Relaxed point defects in Sr4Al5 (P-3m1)

Each is one defect in a periodic cell, named by the atoms that it adds and removes. Nearby atoms may have rearranged, and its site needn't be the most stable one. Unless it was free, the lattice is the bulk crystal's, which may come from another functional.

One interstitial H atom (Al5HSr4), relaxed in r2SCAN with the lattice free:
10
Lattice="-2.9258 -5.0792 -0.0902 -5.8516 0 0 0 -0.1498 -8.555" pbc="T T T"
Sr -5.715 -0.154 -6.664
Al -2.784 -1.856 -6.507
Sr -5.853 -3.577 -5.494
H -7.534 -5.127 -4.397
Sr -2.927 -1.599 -3.21
Al -5.71 -3.32 -2.197
Sr -8.641 -5.022 -2.039
Al -5.704 -5.053 -0.119
Al -7.195 -2.496 -0.084
Al -4.269 -2.53 -0.064
